Relaxed structures: amorphous SiO2/HfO2 with an oxide layer of 50% Th and 50% Ti

Each slab has the added oxide between SiO2 below and HfO2 above. Learned potentials melted, quenched and relaxed it. DFT then relaxed only its middle, for up to 12 steps.

A slab (Hf24O112Si24Th4Ti4), relaxed in r2SCAN:
168
Lattice="10.5 0 0 0 10.5 0 0 0 29" pbc="T T F"
O 3.003 5.303 5.008
O 2.218 7.992 5.042
O 0.328 6.162 5.241
O 0.389 10.054 5.278
Si 1.937 6.441 5.546
O 3.007 0.001 5.571
O 3.948 2.685 5.562
O 8.006 0.011 5.699
O 5.602 4.932 5.788
O 9.13 8.247 5.767
Si 1.809 9.397 5.803
Si 4.059 4.326 5.854
O 8.254 5.712 6.006
Si 9.542 6.713 6.119
Si 9.46 9.825 6.062
Si 3.913 1.186 6.281
O 5.473 0.71 6.436
Si 6.841 5.403 6.785
Si 6.946 0.243 6.942
O 2.064 6.485 7.171
O 3.537 4.511 7.335
O 1.465 8.93 7.366
O 6.519 6.773 7.609
O 10.076 6.903 7.646
O 9.767 10.467 7.552
O 3.166 1.264 7.726
O 7.048 4.171 7.841
O 6.835 9.361 7.813
O 7.665 1.368 7.894
Si 1.074 7.456 8.007
Si 9.141 1.09 8.568
Si 6.793 7.977 8.668
O 10.055 2.446 8.804
Si 3.406 4.196 8.886
O 4.788 3.397 9.139
O 3.65 9.547 9.112
Si 2.982 0.531 9.16
O 2.024 3.413 9.227
Si 6.329 3.864 9.294
O 1.409 7.376 9.557
O 1.483 0.331 9.743
O 3.38 5.585 9.721
O 5.536 7.917 9.675
O 8.048 7.92 9.71
Si 0.518 3.247 9.819
O 9.381 0.417 10.062
O 3.881 1.356 10.21
O 7.133 2.78 10.209
O 10.432 4.712 10.19
O 6.181 5.204 10.188
Si 4.411 8.813 10.335
Si 2.505 6.663 10.512
Si 0.318 0.688 10.841
O 0.527 2.3 11.141
O 3.39 7.847 11.167
Si 8.346 7.608 11.287
O 9.864 7.053 11.36
O 4.975 9.845 11.434
Si 0.093 5.633 11.522
Si 4.42 0.871 11.65
O 1.7 5.953 11.726
Si 6.982 2.587 11.842
Si 6.238 5.421 11.804
O 7.432 6.465 11.913
O 5.624 1.767 12.176
O 0.413 0.008 12.304
O 8.137 8.792 12.378
O 8.269 1.896 12.48
O 6.74 4.047 12.496
O 3.104 0.876 12.566
O 4.91 5.929 12.563
O 10.122 4.824 12.817
Ti 2.183 10.123 13.558
O 1.658 8.218 13.791
Si 7.76 8.71 13.988
Th 9.517 1.144 14.079
Th 3.593 6.555 14.217
O 6.817 9.983 14.294
O 7.21 7.298 14.55
Hf 0.111 4.875 14.682
O 2.028 5.136 14.701
O 9.243 9.236 14.662
O 3.566 9.888 14.657
O 1.301 0.515 14.892
Ti 0.311 8.242 15.073
O 10.085 3.059 15.227
O 10.1 6.666 15.294
O 5.046 4.891 15.547
O 7.978 1.508 15.667
O 7.966 4.922 15.848
Ti 6.57 6.012 15.842
O 4.739 7.441 15.897
O 4.879 1.754 16.006
Hf 6.391 0.258 16.097
Hf 3.12 0.678 16.192
O 1.26 8.517 16.553
O 2.585 2.635 16.781
O 6.981 8.885 16.863
Hf 4.501 3.545 17.066
O 4.67 9.94 17.051
Th 8.578 3.149 17.19
Ti 5.128 8.23 17.523
O 6.265 6.287 17.669
O 10.488 2.036 17.834
O 6.347 3.385 17.896
O 2.449 0.128 17.999
O 7.184 0.629 17.98
O 10.34 4.737 17.993
O 3.089 4.846 18.05
Hf 1.438 3.463 18.322
O 9.992 9.842 18.364
Hf 1.324 8.985 18.479
O 3.545 7.815 18.559
Hf 7.993 9.2 18.605
O 4.16 2.419 18.966
O 8.711 7.331 19.041
O 6.251 8.278 19.31
O 1.138 7.269 19.449
O 8.592 2.435 19.542
Hf 10.09 1.077 19.637
Hf 10.069 5.949 19.632
Hf 3.044 6.147 19.587
Hf 6.714 6.358 19.646
Th 6.405 1.81 19.701
Hf 3.076 0.958 19.775
O 1.406 2.232 19.888
O 1.397 4.89 20.141
O 4.91 5.441 20.142
O 4.821 0.104 20.247
O 8.266 5.098 20.197
O 1.362 10.173 20.232
O 8.314 10.373 20.253
O 3.094 6.289 21.848
O 6.597 6.292 21.847
O 10.1 6.289 21.845
O 3.093 1.041 21.864
O 6.59 1.042 21.86
O 10.091 1.043 21.861
O 3.097 3.759 22.047
O 6.595 3.763 22.04
O 10.095 3.762 22.045
O 10.097 9.016 22.049
O 3.095 9.014 22.052
O 6.594 9.016 22.055
Hf 1.347 4.877 22.328
Hf 4.846 4.878 22.326
Hf 8.346 4.88 22.326
Hf 1.345 10.13 22.343
Hf 4.844 10.131 22.348
Hf 8.346 10.131 22.344
Hf 3.096 2.294 23.446
Hf 6.595 2.298 23.441
Hf 10.094 2.295 23.443
Hf 3.095 7.538 23.435
Hf 6.596 7.54 23.437
Hf 10.097 7.538 23.433
O 1.341 0.996 23.818
O 4.846 0.999 23.821
O 8.343 1.001 23.817
O 1.345 6.241 23.803
O 4.849 6.246 23.799
O 8.348 6.247 23.799
O 1.345 3.439 23.861
O 4.847 3.443 23.861
O 8.342 3.445 23.86
O 1.345 8.683 23.865
O 4.842 8.687 23.87
O 8.348 8.687 23.865

A slab (Hf24O112Si24Th4Ti4), relaxed in r2SCAN:
168
Lattice="10.5 0 0 0 10.5 0 0 0 29" pbc="T T F"
O 5.545 3.432 5.229
O 0.218 3.483 5.225
O 7.656 1.917 5.298
O 2.867 2.865 5.263
O 0.972 0.906 5.361
O 0.403 8.743 5.418
O 8.999 10.304 5.418
O 10.279 6.094 5.535
O 8.203 4.44 5.634
Si 1.363 2.436 5.752
Si 7.058 3.302 5.846
O 2.228 7.192 5.948
Si 0.024 10.211 5.939
Si 9.795 4.607 5.985
Si 4.264 2.882 6.109
Si 7.805 0.562 6.163
Si 0.621 7.326 6.158
O 6.435 10.212 6.159
O 4.045 9.175 6.408
O 4.459 1.349 6.638
Si 5.028 10.358 6.941
Si 3.308 7.849 6.957
O 4.31 6.599 7.246
O 1.403 2.57 7.373
O 6.815 3.069 7.417
O 4.238 3.925 7.366
O 10.083 4.404 7.597
O 0.079 10.281 7.577
O 8.265 0.832 7.708
O 0.199 7.421 7.743
O 2.075 5.135 7.778
Si 3.682 5.298 8
Si 1.043 3.939 8.173
O 2.537 8.238 8.345
O 5.268 10.115 8.52
Si 9.358 0.05 8.629
Si 1.124 7.85 8.921
Si 6.81 3.368 8.983
O 6.287 4.873 9.321
O 8.94 9.121 9.29
O 5.829 2.248 9.552
O 8.308 3.33 9.577
O 3.702 5.757 9.561
O 1.252 3.56 9.685
O 9.848 0.909 9.928
O 7.527 7.037 10.037
Si 5.274 9.69 10.101
O 4.414 8.317 10.287
O 0.813 7.633 10.391
Si 6.731 5.774 10.617
Si 8.078 8.485 10.59
O 6.779 9.475 10.625
O 9.954 5.162 10.656
O 3.591 2.847 10.754
Si 4.057 6.807 10.785
O 4.64 0.424 10.943
Si 4.979 2.023 10.915
Si 8.871 4.018 10.938
Si 2.045 3.136 11.049
Si 10.231 1.415 11.44
O 5.41 6.185 11.445
O 1.321 1.758 11.484
Ti 0.885 5.983 11.5
O 7.598 4.815 11.636
O 9.409 2.776 11.809
O 2.844 6.735 11.822
O 1.786 4.391 12.015
O 8.806 8.27 11.984
O 5.842 2.616 12.116
O 10.062 0.403 12.698
O 0.289 6.42 13.021
O 2.159 9.74 13.478
Ti 5.742 3.852 13.57
O 3.905 3.663 13.704
Ti 0.844 0.341 14.063
O 5.831 5.564 14.154
Th 2.808 5.934 14.186
Th 9.239 7.742 14.269
O 4.201 8.123 14.272
O 4.381 0.385 14.36
Si 3.497 9.552 14.428
O 1.797 1.768 14.529
O 7.288 8.482 14.559
Ti 4.066 2.139 14.85
O 1.27 4.635 14.911
O 5.845 2.728 14.954
O 1.249 7.4 15.199
O 0.185 9.655 15.431
Th 6.01 7.193 15.735
O 8.3 6.467 15.898
O 9.92 2.408 15.992
Hf 1.185 3.143 16.045
O 2.805 9.548 15.962
Si 1.377 8.695 16.106
O 3.779 6.043 16.169
O 3.294 2.591 16.356
Th 8.438 2.525 17.697
O 1.538 8.364 17.666
O 7.129 0.581 17.843
O 1.879 4.126 17.814
O 7.12 4.531 17.752
O 6.974 7.932 17.794
O 9.776 4.539 17.901
O 1.923 0.893 18.019
O 4.274 7.848 18.036
O 9.557 7.882 18.035
O 9.699 0.567 18.083
O 4.437 0.792 18.109
Hf 8.442 6.093 18.096
O 4.442 4.242 18.208
Hf 3.328 5.905 18.154
Hf 8.361 9.549 18.441
Hf 3.157 9.683 18.376
Hf 3.24 2.507 18.486
O 1.712 6.188 19.358
Hf 5.89 0.82 19.526
Hf 0.557 0.852 19.546
O 6.97 2.579 19.546
Hf 0.53 4.347 19.494
Hf 5.965 4.357 19.523
Hf 5.764 7.824 19.541
Hf 0.485 7.86 19.519
O 7.035 6.16 19.67
O 9.742 2.623 19.82
O 1.745 9.553 19.827
O 1.751 2.632 19.858
O 4.481 6.098 19.937
O 6.985 9.524 19.89
O 9.732 6.092 19.962
O 9.691 9.534 20.043
O 4.456 9.557 19.985
O 4.523 2.508 20.055
O 0.374 0.827 21.655
O 5.623 0.826 21.653
O 0.375 4.328 21.656
O 5.625 4.328 21.655
O 0.375 7.827 21.655
O 5.625 7.827 21.656
O 3.096 0.825 21.849
O 8.347 0.825 21.849
O 3.096 4.323 21.85
O 8.347 4.324 21.851
O 3.097 7.822 21.851
O 8.346 7.824 21.851
Hf 4.21 2.574 22.138
Hf 9.462 2.573 22.139
Hf 4.211 6.074 22.14
Hf 9.461 6.075 22.139
Hf 4.21 9.574 22.138
Hf 9.46 9.574 22.137
Hf 1.624 0.823 23.239
Hf 6.873 0.822 23.239
Hf 1.624 4.322 23.241
Hf 6.875 4.322 23.24
Hf 1.625 7.821 23.24
Hf 6.874 7.822 23.239
O 0.328 2.576 23.613
O 5.579 2.576 23.61
O 0.328 6.078 23.615
O 5.578 6.077 23.614
O 0.329 9.576 23.612
O 5.578 9.578 23.611
O 2.77 2.572 23.664
O 8.02 2.572 23.663
O 2.769 6.07 23.663
O 8.019 6.072 23.662
O 2.77 9.572 23.661
O 8.02 9.572 23.661

A slab (Hf24O112Si24Th4Ti4), relaxed in r2SCAN:
168
Lattice="10.5 0 0 0 10.5 0 0 0 29" pbc="T T F"
O 1.528 5.65 5.099
O 10.086 7.745 5.198
O 4.692 8.739 5.239
O 2.846 0.21 5.347
O 2.357 2.89 5.3
O 7.409 8.107 5.286
O 0.362 1.265 5.374
O 3.949 4.829 5.723
O 2.122 8.178 5.718
Si 0.961 7.053 5.78
O 8.904 10.155 5.768
Si 1.901 1.433 5.862
Si 2.369 4.428 5.853
Si 8.849 8.543 5.919
Si 3.306 9.261 5.946
O 8.444 2.309 5.999
O 6.804 4.389 6.012
Si 5.981 8.136 6.05
Si 9.491 1.085 6.219
Si 5.364 5.053 6.493
O 5.612 6.641 6.533
Si 8.04 3.655 6.823
O 9.398 4.539 7.075
O 1.598 4.3 7.309
O 0.579 6.617 7.297
O 6.166 9.104 7.358
O 1.927 1.31 7.495
O 8.875 8.168 7.493
O 3.611 9.394 7.545
O 9.86 1.13 7.807
Si 0.256 5.11 7.813
O 5.057 4.369 7.924
O 7.438 3.297 8.3
Si 4.966 9.235 8.436
Si 0.757 1.27 8.611
Si 6.085 3.862 9.073
Si 8.611 8.456 9.055
O 4.725 7.838 9.231
O 0.015 4.996 9.383
O 8.048 9.963 9.376
O 0.908 10.387 9.42
O 5.441 10.325 9.535
O 7.622 7.324 9.64
O 1.052 2.384 9.713
O 2.143 8.112 9.714
O 10.008 8.209 9.822
O 5.253 2.839 10.006
O 6.528 5.05 10.062
Si 0.875 8.979 10.148
Si 3.55 7.561 10.291
Si 6.84 10.378 10.4
O 3.381 5.963 10.507
Si 7.391 6.188 10.77
Si 10.243 5.001 10.979
O 6.859 1.303 11.177
Si 1.293 2.68 11.283
O 8.8 5.582 11.298
Si 5.559 2.255 11.499
O 2.519 3.74 11.505
O 10.432 3.511 11.644
O 0.939 5.902 11.618
O 7 9.294 11.575
Si 2.469 5.354 11.69
O 3.852 8.261 11.7
O 0.892 9.206 11.759
O 4.344 1.328 12.095
O 6.684 6.754 12.121
O 1.741 1.396 12.169
O 5.751 3.405 12.618
Ti 7.182 8.274 13.03
Si 10.473 9.441 13.037
Si 3.083 1.174 13.112
O 3.055 5.731 13.148
O 9.116 8.499 13.153
O 9.948 0.467 13.259
Th 3.674 8.061 13.842
O 5.981 9.262 13.993
O 3.244 10.319 13.987
O 3.002 2.364 14.242
Th 4.505 4.204 14.286
O 0.762 8.844 14.334
O 5.106 6.489 14.543
Ti 9.796 1.105 14.94
O 10.472 6.131 14.922
O 7.654 7.363 14.953
O 8.091 1.811 15.202
O 0.099 2.895 15.169
Hf 9.581 7.856 15.184
O 1.138 0.747 15.577
O 5.575 2.259 15.594
Ti 1.67 2.549 15.828
O 2.593 4.309 15.804
O 2.386 7.429 15.838
O 9.135 9.962 15.765
Th 5.893 0.035 15.955
Ti 7.228 3.14 16.131
O 5.926 4.721 16.128
O 4.739 8.634 16.142
O 8.599 4.287 16.239
Hf 1.372 5.816 16.163
Hf 6.089 7.024 16.21
Th 2.039 9.53 16.743
O 10.376 8.048 17.132
O 3.883 0.456 17.373
O 7.227 8.549 17.412
O 7.497 0.721 17.639
O 4.379 6.36 17.618
O 1.46 2.494 17.712
Hf 8.949 9.696 17.849
O 0.276 5.55 17.863
O 7.232 6.033 17.876
O 0.285 0.071 17.954
O 7.008 3.368 18.127
Hf 8.918 4.712 18.144
Hf 5.369 4.703 18.166
O 4.134 3.307 18.66
O 2.135 8.352 18.748
Hf 3.881 1.46 19.118
O 9.33 2.99 19.074
Hf 0.416 1.626 19.172
Hf 0.388 7.128 19.235
Hf 7.514 1.775 19.328
Hf 3.798 7.291 19.339
Hf 7.203 7.46 19.345
O 9.077 8.373 19.392
O 5.451 8.384 19.486
O 9.063 0.543 19.752
O 2.144 0.758 19.826
O 5.689 0.916 19.763
O 5.595 5.783 19.848
O 9.103 5.901 19.799
O 2.101 6.068 19.831
O 0.363 1.849 21.438
O 3.864 1.848 21.439
O 7.366 1.85 21.439
O 0.366 7.097 21.437
O 3.865 7.098 21.434
O 7.364 7.1 21.437
O 0.368 4.572 21.633
O 3.867 4.571 21.634
O 7.366 4.573 21.632
O 0.371 9.823 21.635
O 3.867 9.821 21.635
O 7.366 9.823 21.634
Hf 2.119 0.436 21.924
Hf 5.617 0.437 21.924
Hf 9.118 0.436 21.922
Hf 2.117 5.686 21.921
Hf 5.617 5.687 21.92
Hf 9.117 5.686 21.919
Hf 0.367 3.1 23.022
Hf 3.867 3.101 23.024
Hf 7.367 3.101 23.022
Hf 0.368 8.35 23.021
Hf 3.866 8.349 23.021
Hf 7.366 8.351 23.021
O 2.115 1.808 23.394
O 5.617 1.808 23.394
O 9.117 1.804 23.394
O 5.617 4.248 23.448
O 9.117 4.246 23.445
O 2.119 7.058 23.391
O 5.615 7.057 23.391
O 9.116 7.055 23.392
O 5.617 9.498 23.45
O 9.117 9.495 23.445
O 2.117 4.249 23.451
O 2.117 9.498 23.453

A slab (Hf24O112Si24Th4Ti4), relaxed in r2SCAN:
168
Lattice="10.5 0 0 0 10.5 0 0 0 29" pbc="T T F"
O 2.196 9.582 5.036
O 3.457 1.497 5.175
O 4.907 9.695 5.194
O 2.229 6.995 5.321
O 3.56 4.339 5.418
O 10.252 8.343 5.551
Si 3.481 10.419 5.606
Si 1.383 8.343 5.755
O 7.583 8.795 5.806
Si 3.714 2.834 6.105
Si 2.72 5.62 6.085
O 10.402 2.577 6.316
Si 6.082 9.27 6.271
O 9.355 0.16 6.391
O 1.267 4.969 6.405
Si 9.071 9.065 6.462
O 5.261 2.635 6.625
O 6.335 0.138 7.086
Si 0.986 3.529 7.079
O 5.471 8.047 7.134
Si 9.438 1.567 7.172
O 2.467 2.821 7.202
O 3.37 10.364 7.246
O 7.912 2.169 7.324
O 3.667 6.087 7.331
Si 6.341 1.71 7.441
O 1.453 8.596 7.36
Si 4.519 7.212 8.143
O 9.073 8.654 8.05
Si 2.511 9.425 8.264
O 0.241 3.894 8.453
O 10.253 1.353 8.566
O 9.43 6.233 8.791
O 3.45 8.221 8.854
O 6.041 1.793 9.034
O 5.248 6.414 9.321
Si 8.971 7.681 9.289
O 1.679 10.214 9.397
Si 10.263 4.993 9.551
O 7.414 7.791 9.658
Si 0.469 0.73 9.836
O 3.611 1.927 9.971
Si 5.172 1.712 10.367
O 1.1 5.449 10.379
Si 6.434 6.753 10.353
O 9.825 7.995 10.617
O 9.77 0.056 10.676
O 9.358 4.34 10.741
O 7.088 5.355 10.741
O 1.109 1.885 10.761
O 5.28 0.29 11.181
Si 2.621 2.141 11.241
O 5.499 2.939 11.372
Si 9.872 9.26 11.622
O 2.722 3.704 11.689
O 5.89 7.443 11.704
Si 8.252 4.908 11.792
Si 1.769 5.02 11.796
O 2.652 6.351 12.24
O 3.627 8.824 12.169
O 0.82 9.322 12.318
O 3.091 1.036 12.359
Si 4.244 10.344 12.382
Ti 4.452 6.856 12.574
O 7.533 3.756 12.722
O 8.672 9.244 12.699
Si 5.885 3.595 12.785
O 8.601 6.064 12.847
O 0.731 4.679 12.969
O 5.097 5.046 13.076
Ti 1.973 8.273 13.217
O 4.951 10.275 13.841
O 5.663 2.608 14.036
O 8.346 0.942 14.234
O 0.79 7.306 14.176
Si 8.455 9.808 14.201
O 4.322 7.334 14.271
O 0.57 2.431 14.361
Si 0.762 4.067 14.486
O 2.409 9.194 14.722
O 7.299 8.956 14.933
O 9.911 9.684 15.003
Th 8.272 6.067 15.077
O 2.237 4.321 15.169
O 9.95 4.652 15.225
Ti 10.356 1.088 15.329
Hf 7.234 2.372 15.29
O 6.939 4.355 15.574
Th 4.127 5.406 15.611
Th 5.147 9.261 15.706
Hf 0.918 8.349 15.878
O 5.828 6.961 16.283
O 1.192 0.497 16.38
O 6.276 1.108 16.415
O 2.495 6.95 16.368
O 9.65 7.289 16.45
O 9.186 1.905 16.468
O 4.292 0.208 17.839
O 4.18 5.544 17.937
O 7.771 5.744 18.034
O 0.992 8.463 18.008
Th 2.299 1.628 18.058
O 4.316 2.878 18.073
O 7.579 3 18.134
O 0.497 3.097 18.129
O 4.268 8.132 18.126
O 7.535 8.265 18.16
O 0.658 5.912 18.319
Hf 5.977 6.851 18.349
Hf 5.973 1.583 18.413
Ti 9.314 1.955 18.398
Hf 2.492 6.849 18.41
Hf 9.375 6.935 18.422
O 7.974 0.617 18.723
O 0.057 0.618 18.912
Hf 4.197 4.187 19.647
Hf 4.183 9.502 19.603
O 2.49 0.132 19.75
Hf 7.66 4.319 19.658
Hf 0.668 4.373 19.686
Hf 0.811 9.492 19.714
Hf 7.531 9.467 19.715
O 5.905 5.402 19.809
O 5.83 0.151 19.881
O 2.522 5.383 19.864
O 9.371 5.469 19.967
O 9.449 8.399 20.012
O 2.422 2.901 20.08
O 5.921 2.874 20.149
O 9.346 2.899 20.103
O 2.458 8.114 20.121
O 5.904 8.117 20.129
O 0.673 4.045 21.8
O 4.172 4.044 21.802
O 7.674 4.046 21.801
O 0.672 9.293 21.782
O 4.169 9.292 21.782
O 7.671 9.293 21.784
O 0.674 1.522 21.991
O 4.177 1.52 21.991
O 7.676 1.522 21.992
O 0.673 6.767 21.983
O 4.174 6.768 21.985
O 7.673 6.767 21.984
Hf 2.426 2.636 22.287
Hf 5.925 2.636 22.288
Hf 9.424 2.638 22.287
Hf 2.424 7.884 22.267
Hf 5.924 7.884 22.267
Hf 9.424 7.883 22.267
Hf 0.674 0.047 23.37
Hf 4.175 0.046 23.37
Hf 7.675 0.047 23.371
Hf 0.673 5.303 23.38
Hf 4.173 5.304 23.381
Hf 7.673 5.304 23.381
O 2.425 9.259 23.735
O 5.922 9.258 23.734
O 9.427 9.256 23.735
O 2.425 1.197 23.806
O 5.927 1.196 23.809
O 9.425 1.196 23.809
O 2.421 4.012 23.756
O 5.923 4.012 23.755
O 9.422 4.012 23.756
O 2.422 6.453 23.8
O 5.923 6.454 23.802
O 9.423 6.453 23.802

A slab (Hf24O112Si24Th4Ti4), relaxed in r2SCAN:
168
Lattice="10.5 0 0 0 10.5 0 0 0 29" pbc="T T F"
O 2.8 1.732 5.038
O 3.78 4.45 5.132
O 2.109 9.531 5.271
O 5.702 6.305 5.387
O 2.849 6.98 5.464
Si 3.501 2.99 5.821
Si 4.111 5.93 5.782
O 8.087 7.658 5.857
Si 2.239 0.499 5.969
Si 1.842 8.138 6.113
O 0.204 7.961 6.169
O 4.866 2.257 6.311
O 8.111 5.045 6.26
Si 7.133 6.383 6.259
O 0.777 1.049 6.396
O 9.102 10.183 6.374
Si 9.228 8.556 6.627
O 8.94 2.442 6.684
Si 9.775 1.052 6.983
O 2.535 3.349 7.085
O 3.264 0.193 7.25
Si 8.142 3.76 7.285
O 4.159 5.885 7.406
O 6.579 3.515 7.562
O 2.259 8.384 7.681
Si 5.511 2.351 7.785
O 6.653 6.576 7.801
O 4.837 8.443 7.815
Si 3.508 9.333 8.145
Si 5.133 6.892 8.25
O 8.918 8.432 8.217
O 6.283 1.079 8.431
O 9.939 0.973 8.603
Si 2.794 3.078 8.655
O 8.663 4.085 8.796
O 4.367 2.756 8.854
O 2.075 1.67 9.048
O 6.658 9.235 9.464
O 4.126 10.028 9.49
Si 5.706 0.035 9.646
Si 8.218 8.845 9.632
O 2.145 4.12 9.794
O 5.205 6.366 9.812
Si 9.495 1.068 10.139
Si 8.73 3.904 10.334
O 8.836 10.143 10.393
Si 1.833 0.949 10.456
O 1.569 9.846 10.535
O 8.444 2.279 10.605
O 8.342 7.641 10.683
O 7.382 4.635 10.82
O 0.344 1.473 10.909
O 10.178 4.247 10.864
Si 5.934 5.531 11.045
O 5.785 0.697 11.106
Si 1.276 4.246 11.213
O 3.104 1.159 11.436
O 5.067 4.328 11.627
O 0.725 7.781 11.649
Si 1.139 9.267 12.015
O 6.494 6.58 12.141
O 1.73 3.104 12.248
O 1.334 5.523 12.192
Si 7.923 7.352 12.24
Th 6.469 2.633 12.273
O 10.305 9.902 12.64
O 9.205 6.463 12.783
Si 0.343 6.674 12.76
Ti 3.841 0.416 12.906
O 2.392 9.433 13.074
O 8.023 0.76 13.205
O 7.612 8.607 13.197
O 4.806 9.372 13.549
O 7.611 3.854 13.578
Si 9.568 0.397 13.685
O 5.271 1.312 13.729
O 10.491 1.715 13.655
Si 1.373 2.525 13.719
Ti 6.623 10.037 13.895
O 2.644 1.467 14.049
O 0.742 7.151 14.253
O 1.186 3.657 14.829
Hf 3.292 8.716 15.02
O 9.586 10.12 15.116
Hf 7.964 4.04 15.497
O 8.618 2.213 15.602
O 6.928 10.185 15.581
O 3.918 3.417 15.688
Ti 3.659 1.648 15.839
O 6.148 5.101 15.79
O 4.411 7.392 15.866
O 4.105 10.211 15.985
O 7.745 7.483 16.059
Th 10.201 7.693 16.185
O 1.686 8.996 16.273
O 9.303 5.129 16.508
Ti 6.184 6.88 16.526
Hf 8.59 0.611 16.685
O 2.125 1.56 16.798
Th 1.245 4.042 17.005
O 1.296 6.334 17.092
Hf 5.188 3.847 17.225
O 4.892 1.75 17.251
O 7.201 3.387 17.433
O 9.849 9.666 17.622
O 10.181 1.642 17.809
O 3.491 4.866 17.89
Hf 1.381 10.469 17.88
O 7.066 0.589 18.05
Hf 5.069 10.226 18.008
O 6.63 5.87 18.097
O 5.572 8.232 18.183
O 3.174 9.713 18.471
Hf 8.418 4.654 18.58
O 10.317 4.18 18.734
Th 2.766 7.248 18.701
O 0.896 8.361 19.034
O 1.863 2.888 19.306
O 5.211 3.297 19.32
O 8.13 8.336 19.457
Hf 6.728 1.842 19.579
Hf 10.301 2.297 19.697
Hf 6.577 7.114 19.704
Hf 9.723 9.329 19.719
O 0.892 0.451 19.849
O 8.343 3.068 19.817
Hf 3.326 4.071 19.77
O 5.235 0.496 19.927
O 1.963 5.68 20.003
O 8.662 0.612 20.142
O 8.189 5.855 20.116
O 4.794 6.113 20.125
O 3.198 4.316 21.74
O 6.698 4.315 21.742
O 10.198 4.317 21.744
O 3.199 9.564 21.741
O 6.698 9.565 21.741
O 10.197 9.566 21.74
O 3.199 1.592 21.936
O 6.699 1.593 21.938
O 10.198 1.593 21.938
O 3.199 6.843 21.938
O 6.7 6.842 21.938
O 10.2 6.844 21.934
Hf 1.447 0.48 22.223
Hf 4.949 0.479 22.225
Hf 8.447 0.481 22.225
Hf 1.448 5.73 22.226
Hf 4.948 5.73 22.226
Hf 8.449 5.73 22.225
Hf 3.199 3.066 23.324
Hf 6.698 3.067 23.326
Hf 10.199 3.066 23.326
Hf 3.199 8.316 23.325
Hf 6.7 8.315 23.325
Hf 10.199 8.315 23.324
O 1.448 1.919 23.748
O 4.948 1.92 23.75
O 1.452 4.36 23.698
O 4.944 4.361 23.699
O 8.445 4.362 23.7
O 1.447 9.611 23.696
O 4.948 9.61 23.698
O 8.447 9.61 23.698
O 8.449 1.921 23.75
O 1.447 7.17 23.75
O 4.949 7.17 23.75
O 8.451 7.169 23.75
